Relaxed crystal structures

LuMo6Se8 (R-3), relaxed in r2SCAN:
{"group": "R-3", "cell": {"a": 9.499, "c": 11.723}, "sites": [["Lu", "3a", 0, 0, 0], ["Mo", "18f", 0.0182, 0.1699, 0.4055], ["Se", "6c", 0, 0, 0.2345], ["Se", "18f", 0.0067, 0.6256, 0.7481]]}

LuMo6S8 (R-3), relaxed in r2SCAN:
{"group": "R-3", "cell": {"a": 9.124, "c": 11.222}, "sites": [["Lu", "3a", 0, 0, 0], ["Mo", "18f", 0.0187, 0.176, 0.4015], ["S", "6c", 0, 0, 0.2355], ["S", "18f", 0.0033, 0.6209, 0.7484]]}

TiTaMo3S10 (Cm), relaxed in r2SCAN:
{"group": "Cm", "cell": {"a": 28.295, "b": 3.249, "c": 6.567, "beta": 106.74}, "sites": [["Ti", "2a", 0, 0, 0], ["Ta", "2a", 0.2025, 0, 0.0006], ["Mo", "2a", 0.4008, 0, 0.0007], ["Mo", "2a", 0.604, 0, 0.0005], ["Mo", "2a", 0.8046, 0, 0.0011], ["S", "2a", 0.0856, 0, 0.2401], ["S", "2a", 0.287, 0, 0.2437], ["S", "2a", 0.4839, 0, 0.2423], ["S", "2a", 0.6859, 0, 0.2496], ["S", "2a", 0.8859, 0, 0.2455], ["S", "2a", 0.0536, 0, 0.7611], ["S", "2a", 0.2547, 0, 0.7584], ["S", "2a", 0.4514, 0, 0.7583], ["S", "2a", 0.6527, 0, 0.7522], ["S", "2a", 0.8532, 0, 0.756]]}

Mg7Mo5Rh8 (P4/mmm), relaxed in r2SCAN:
{"group": "P4/mmm", "cell": {"a": 3.119, "c": 30.865}, "sites": [["Mo", "1a", 0, 0, 0], ["Mo", "2h", 0.5, 0.5, 0.0512], ["Mo", "2g", 0, 0, 0.1013], ["Rh", "2h", 0.5, 0.5, 0.15], ["Mg", "2g", 0, 0, 0.2046], ["Rh", "2h", 0.5, 0.5, 0.252], ["Mg", "2g", 0, 0, 0.3019], ["Rh", "2h", 0.5, 0.5, 0.3509], ["Mg", "2g", 0, 0, 0.4007], ["Rh", "2h", 0.5, 0.5, 0.4502], ["Mg", "1b", 0, 0, 0.5]]}

Mg8Mo5Pd7 (P4/mmm), relaxed in PBEsol:
{"group": "P4/mmm", "cell": {"a": 3.156, "c": 31.207}, "sites": [["Mo", "1a", 0, 0, 0], ["Mo", "2h", 0.5, 0.5, 0.0504], ["Mo", "2g", 0, 0, 0.0966], ["Mg", "2h", 0.5, 0.5, 0.154], ["Pd", "2g", 0, 0, 0.203], ["Mg", "2h", 0.5, 0.5, 0.2525], ["Pd", "2g", 0, 0, 0.3021], ["Mg", "2h", 0.5, 0.5, 0.3515], ["Pd", "2g", 0, 0, 0.4011], ["Mg", "2h", 0.5, 0.5, 0.4505], ["Pd", "1b", 0, 0, 0.5]]}

NbMoS3 (P21/m), relaxed in r2SCAN:
{"group": "P2_1/m", "cell": {"a": 6.172, "b": 3.262, "c": 8.832, "beta": 102.2}, "sites": [["Mo", "2e", 0.314, 0.25, 0.0075], ["Nb", "2e", 0.1085, 0.25, 0.6344], ["S", "2e", 0.5164, 0.25, 0.8096], ["S", "2e", 0.9707, 0.25, 0.1527], ["S", "2e", 0.7244, 0.25, 0.5088]]}

VMoS3 (P21/m), relaxed in r2SCAN:
{"group": "P2_1/m", "cell": {"a": 6.226, "b": 3.28, "c": 8.482, "beta": 104.37}, "sites": [["V", "2e", 0.2896, 0.25, 0.0119], ["Mo", "2e", 0.1112, 0.25, 0.6247], ["S", "2e", 0.5015, 0.25, 0.8177], ["S", "2e", 0.97, 0.25, 0.1592], ["S", "2e", 0.7282, 0.25, 0.5125]]}

VMoS3 (P21/m), relaxed in r2SCAN:
{"group": "P2_1/m", "cell": {"a": 5.991, "b": 3.285, "c": 8.768, "beta": 101.68}, "sites": [["Mo", "2e", 0.3121, 0.25, 0.0087], ["V", "2e", 0.1125, 0.25, 0.6434], ["S", "2e", 0.5182, 0.25, 0.8059], ["S", "2e", 0.9669, 0.25, 0.1539], ["S", "2e", 0.7499, 0.25, 0.505]]}

NbMoSeS2 (P21/m), relaxed in r2SCAN:
{"group": "P2_1/m", "cell": {"a": 6.372, "b": 3.33, "c": 8.984, "beta": 104.82}, "sites": [["Nb", "2e", 0.3224, 0.25, 0.0112], ["Mo", "2e", 0.1108, 0.25, 0.615], ["S", "2e", 0.4947, 0.25, 0.799], ["Se", "2e", 0.9767, 0.25, 0.1654], ["S", "2e", 0.7347, 0.25, 0.5134]]}

Sc5Mo4Ru6 (I4/mmm), relaxed in PBEsol:
{"group": "I4/mmm", "cell": {"a": 3.136, "c": 47.597}, "sites": [["Sc", "2a", 0, 0, 0], ["Ru", "4e", 0, 0, 0.4662], ["Sc", "4e", 0, 0, 0.0668], ["Ru", "4e", 0, 0, 0.3985], ["Sc", "4e", 0, 0, 0.1327], ["Ru", "4e", 0, 0, 0.3295], ["Mo", "4e", 0, 0, 0.2002], ["Mo", "4e", 0, 0, 0.2655]]}

NbMoSeS2 (P-1), relaxed in r2SCAN:
{"group": "P-1", "cell": {"a": 6.371, "b": 6.742, "c": 9.498, "alpha": 69.37, "beta": 76.02, "gamma": 89.95}, "sites": [["Nb", "2i", 0.1753, 0.3679, 0.0135], ["Nb", "2i", 0.1765, 0.8722, 0.0076], ["Mo", "2i", 0.3835, 0.5414, 0.6241], ["Mo", "2i", 0.3897, 0.0874, 0.6193], ["S", "2i", 0.0035, 0.5309, 0.1984], ["S", "2i", 0.0063, 0.0208, 0.2022], ["S", "2i", 0.2378, 0.3882, 0.4764], ["S", "2i", 0.2398, 0.8735, 0.5007], ["Se", "2i", 0.4733, 0.7088, 0.8337], ["Se", "2i", 0.4783, 0.2069, 0.8337]]}
